Relaxed structures from a DFT study of the aqueous equilibrium [Cr(NH3)3(H2O)3]³⁺ ⇌ [Cr(NH3)3(OH)(H2O)2]²⁺ + H⁺

They can include metastable forms and fragments. Learned potentials proposed many of the starting structures.

A dissolved species (1 Cr, 15 H, 3 N and 3 O atoms, charge +3, quartet), relaxed in B3LYP-D4 in a continuum of water:
22
pbc="F F F"
Cr -0.012 0.13 0.013
N 1.438 -0.78 1.139
H 2.375 -0.642 0.744
H 1.306 -1.793 1.232
H 1.459 -0.394 2.089
N 0.209 -1.296 -1.444
H 1.062 -1.144 -1.992
H -0.575 -1.28 -2.105
H 0.262 -2.25 -1.072
N -1.451 -1.008 0.926
H -1.629 -0.695 1.887
H -1.208 -2.004 0.982
H -2.344 -0.949 0.424
O -0.257 1.541 1.47
O -1.452 1.042 -1.11
O 1.41 1.327 -0.821
H -1.151 1.88 1.65
H 0.327 2.318 1.424
H -1.858 1.846 -0.742
H -1.261 1.235 -2.045
H 2.239 0.944 -1.16
H 1.112 1.972 -1.487

A dissolved species (1 Cr, 15 H, 3 N and 3 O atoms, charge +3, quartet), relaxed in B3LYP-D4 in a continuum of water:
22
pbc="F F F"
Cr 0.004 0.01 -0.1
N -1.501 -0.868 0.982
H -2.412 -0.436 0.79
H -1.589 -1.863 0.749
H -1.359 -0.812 1.997
N 1.397 -0.99 1.026
H 2.346 -0.665 0.811
H 1.379 -1.999 0.84
H 1.267 -0.875 2.037
N 0.059 1.594 1.203
H 0.938 2.118 1.128
H -0.035 1.316 2.186
H -0.7 2.256 1.009
O -0.031 -1.566 -1.399
O 1.501 0.881 -1.181
O -1.399 0.99 -1.215
H 1.782 0.417 -1.989
H -0.676 -1.512 -2.126
H -2.136 0.478 -1.593
H 1.424 1.822 -1.419
H -1.066 1.557 -1.934
H 0.808 -1.853 -1.801

A dissolved species (1 Cr, 15 H, 3 N and 3 O atoms, charge +3, quartet), relaxed in B3LYP-D4 in a continuum of water:
22
pbc="F F F"
Cr -0.05 -0.089 0.025
N -0.348 0.95 -1.719
H 0.144 1.85 -1.746
H -0.034 0.42 -2.54
H -1.344 1.151 -1.86
N 1.98 0.103 -0.2
H 2.344 -0.601 -0.851
H 2.268 1.019 -0.562
H 2.476 -0.028 0.688
N -0.105 1.664 1.087
H 0.168 1.509 2.064
H 0.522 2.387 0.715
H -1.046 2.074 1.103
O 0.251 -1.129 1.756
O -2.066 -0.287 0.271
O -0.012 -1.836 -1.028
H 0.973 -1.778 1.815
H -0.532 -1.553 2.149
H -2.456 -1.132 -0.013
H -2.468 -0.075 1.132
H -0.614 -1.965 -1.782
H -0.051 -2.656 -0.504

A dissolved species (1 Cr, 15 H, 3 N and 3 O atoms, charge +3, quartet), relaxed in B3LYP-D4 in a continuum of water:
22
pbc="F F F"
Cr 0.009 -0.073 0
N -1.611 0.479 -1.176
H -1.333 0.91 -2.064
H -2.194 -0.33 -1.412
H -2.218 1.151 -0.695
N 0.577 1.896 0.081
H 1.536 2.026 0.418
H -0.032 2.438 0.704
H 0.53 2.346 -0.841
N 1.606 -0.612 1.212
H 2.505 -0.477 0.739
H 1.647 -0.079 2.087
H 1.553 -1.603 1.471
O 1.194 -0.331 -1.608
O -0.501 -2.044 -0.109
O -1.17 0.176 1.612
H 1.325 -1.237 -1.939
H 1.089 0.241 -2.389
H -0.831 -2.398 -0.954
H -1.068 -2.415 0.589
H -0.784 0.449 2.464
H -1.828 -0.513 1.813

A dissolved species with 12 outer waters (1 Cr, 39 H, 3 N and 15 O atoms, charge +3, quartet), relaxed in B3LYP-D4 in a continuum of water:
58
pbc="F F F"
Cr -0.06 -0.39 0.978
N -1.732 -1.302 1.814
H -2.557 -0.698 1.748
H -1.972 -2.176 1.334
H -1.616 -1.53 2.805
N 1.184 -1.367 2.313
H 1.694 -0.703 2.914
H 1.879 -1.918 1.797
H 0.699 -2.019 2.936
N -0.285 1.207 2.274
H -0.241 2.086 1.75
H 0.454 1.248 2.99
H -1.184 1.208 2.763
O 0.178 -1.886 -0.37
O 1.572 0.461 0.207
O -1.338 0.533 -0.279
H 1.674 0.644 -0.769
H -0.598 -2.511 -0.51
H -1.957 -0.065 -0.809
H 2.135 1.121 0.702
H -0.996 1.213 -0.928
H 1.007 -2.431 -0.257
O 2.475 -3.135 0.106
H 2.453 -4.103 0.168
H 3.159 -2.941 -0.555
O 1.817 0.961 -2.387
H 2.688 1.115 -2.781
H 1.437 0.14 -2.806
O -1.813 0.324 -3.81
H -1.47 1.141 -3.381
H -2.088 0.577 -4.704
O 3.137 2.153 1.511
H 4.084 2.041 1.235
H 2.93 3.092 1.388
O -3.012 -0.913 -1.688
H -2.783 -0.533 -2.567
H -3.887 -0.534 -1.415
O -2.033 -3.238 -0.726
H -2.501 -2.492 -1.179
H -2.033 -3.977 -1.352
O -3.581 1.653 1.056
H -2.739 1.397 0.625
H -3.622 2.618 0.979
O -5.241 0.203 -0.605
H -5.766 0.787 -1.173
H -4.741 0.806 -0.002
O 0.454 -1.206 -3.162
H 0.286 -1.458 -2.231
H -0.372 -0.764 -3.46
O 5.704 1.774 0.712
H 6.364 1.983 1.392
H 5.87 0.844 0.489
O -0.57 2.206 -2.187
H 0.382 1.993 -2.333
H -0.634 3.169 -2.093
O 2.265 0.955 3.814
H 2.733 1.182 4.63
H 2.709 1.458 3.092

A dissolved species (1 Cr, 14 H, 3 N and 3 O atoms, charge +2, quartet), relaxed in B3LYP-D4 in a continuum of water:
21
pbc="F F F"
Cr 0.079 -0.112 -0.158
N -1.397 -0.944 1.025
H -1.73 -0.305 1.754
H -2.215 -1.212 0.47
H -1.085 -1.796 1.503
N -1.393 0.905 -1.245
H -2.019 1.469 -0.662
H -0.978 1.543 -1.93
H -1.981 0.252 -1.771
N 1.555 -1.04 0.995
H 1.599 -0.662 1.947
H 1.425 -2.052 1.083
H 2.481 -0.898 0.579
O 0.04 -1.506 -1.407
O 0.196 1.5 1.176
O 1.581 0.821 -1.242
H 1.719 0.464 -2.135
H -0.606 2.009 1.383
H 0.276 -2.381 -1.064
H 0.9 2.155 1.034
H 1.552 1.789 -1.335

A dissolved species (1 Cr, 14 H, 3 N and 3 O atoms, charge +2, quartet), relaxed in B3LYP-D4 in a continuum of water:
21
pbc="F F F"
Cr 0.17 -0.049 0.108
N -1.515 0.529 1.154
H -2.247 0.906 0.544
H -1.933 -0.249 1.674
H -1.305 1.255 1.846
N 0.828 1.934 0.107
H 1.756 2.009 -0.319
H 0.904 2.332 1.047
H 0.207 2.551 -0.427
N -0.548 -2.014 -0.005
H -0.047 -2.56 -0.713
H -0.416 -2.497 0.888
H -1.544 -2.081 -0.236
O 1.813 -0.553 -1.052
O -0.818 0.399 -1.684
O 1.128 -0.479 1.658
H 1.666 -1.055 -1.872
H 1.241 0.245 2.292
H -1.596 -0.116 -1.954
H 2.527 -1.01 -0.575
H -0.273 0.502 -2.482

A dissolved species (1 Cr, 14 H, 3 N and 3 O atoms, charge +2, quartet), relaxed in B3LYP-D4 in a continuum of water:
21
pbc="F F F"
Cr 0.116 -0.144 -0.12
N -1.38 -0.961 1.048
H -1.822 -0.272 1.665
H -2.126 -1.363 0.471
H -1.042 -1.718 1.65
N -1.345 0.868 -1.222
H -1.778 1.636 -0.701
H -0.945 1.279 -2.071
H -2.107 0.254 -1.528
N 1.589 -1.08 1.036
H 1.523 -0.863 2.034
H 1.545 -2.099 0.945
H 2.526 -0.798 0.733
O 0.157 -1.594 -1.305
O 0.243 1.449 1.238
O 1.624 0.795 -1.191
H 1.745 0.466 -2.098
H -0.526 2.028 1.373
H -0.619 -1.688 -1.877
H 1.013 2.038 1.17
H 1.608 1.766 -1.251

A dissolved species (1 Cr, 14 H, 3 N and 3 O atoms, charge +2, quartet), relaxed in B3LYP-D4 in a continuum of water:
21
pbc="F F F"
Cr -0.001 0.094 0.196
N 0.235 -1.979 0.329
H 0.081 -2.454 -0.566
H -0.432 -2.383 0.993
H 1.169 -2.255 0.65
N -0.277 2.159 0.013
H -0.536 2.45 -0.934
H -1.022 2.48 0.638
H 0.565 2.684 0.269
N 1.77 0.25 -0.86
H 1.691 0.88 -1.665
H 2.11 -0.645 -1.226
H 2.513 0.624 -0.262
O 0.795 0.394 1.865
O -0.988 -0.109 -1.642
O -1.871 -0.035 1.085
H -1.96 -0.1 -1.635
H 1.27 -0.359 2.246
H -1.859 -0.209 2.041
H -2.517 -0.652 0.702
H -0.733 -0.835 -2.236

A dissolved species with 12 outer waters (1 Cr, 38 H, 3 N and 15 O atoms, charge +2, quartet), relaxed in B3LYP-D4 in a continuum of water:
57
pbc="F F F"
Cr -0.038 0.501 -1.056
N -1.692 -0.108 0.026
H -2.311 0.683 0.219
H -2.256 -0.814 -0.462
H -1.446 -0.51 0.943
N -1.308 1.612 -2.285
H -1.873 2.291 -1.768
H -0.774 2.14 -2.981
H -1.952 0.998 -2.799
N 1.283 -0.597 0.128
H 0.848 -1.381 0.62
H 2.021 -0.996 -0.457
H 1.746 -0.022 0.836
O -0.083 -0.996 -2.261
O 0.107 2.07 0.249
O 1.61 1.289 -2.013
H 2.096 0.6 -2.539
H -0.648 2.73 0.343
H -0.857 -0.973 -2.859
H 0.98 2.537 0.235
H 2.239 1.722 -1.389
O -2.045 2.817 3.301
H -2.812 2.277 3.547
H -1.282 2.19 3.28
O 0.175 1.189 2.905
H -0.151 0.258 2.9
H 0.133 1.46 1.962
O 0.223 -3.47 1.471
H -0.012 -3.463 0.507
H 1.178 -3.626 1.508
O 2.284 -0.855 -3.467
H 1.385 -1.076 -3.09
H 2.896 -1.494 -3.073
O 2.982 1.341 2.506
H 2.04 1.258 2.779
H 3.316 0.416 2.465
O -1.987 3.56 0.673
H -1.891 4.522 0.61
H -2.094 3.365 1.641
O 2.726 2.591 0.116
H 2.927 2.134 0.979
H 3.22 3.424 0.12
O -0.565 -3.322 -1.126
H -0.303 -2.453 -1.566
H -0.251 -4.025 -1.715
O 3.825 -1.327 2.347
H 3.029 -1.876 2.438
H 4.142 -1.516 1.449
O -0.908 -1.327 2.704
H -0.479 -2.139 2.335
H -1.559 -1.636 3.35
O -2.644 -0.813 -3.505
H -2.879 -1.2 -4.361
H -2.962 -1.454 -2.824
O -3.161 -2.455 -1.372
H -3.873 -3.102 -1.263
H -2.315 -2.953 -1.267
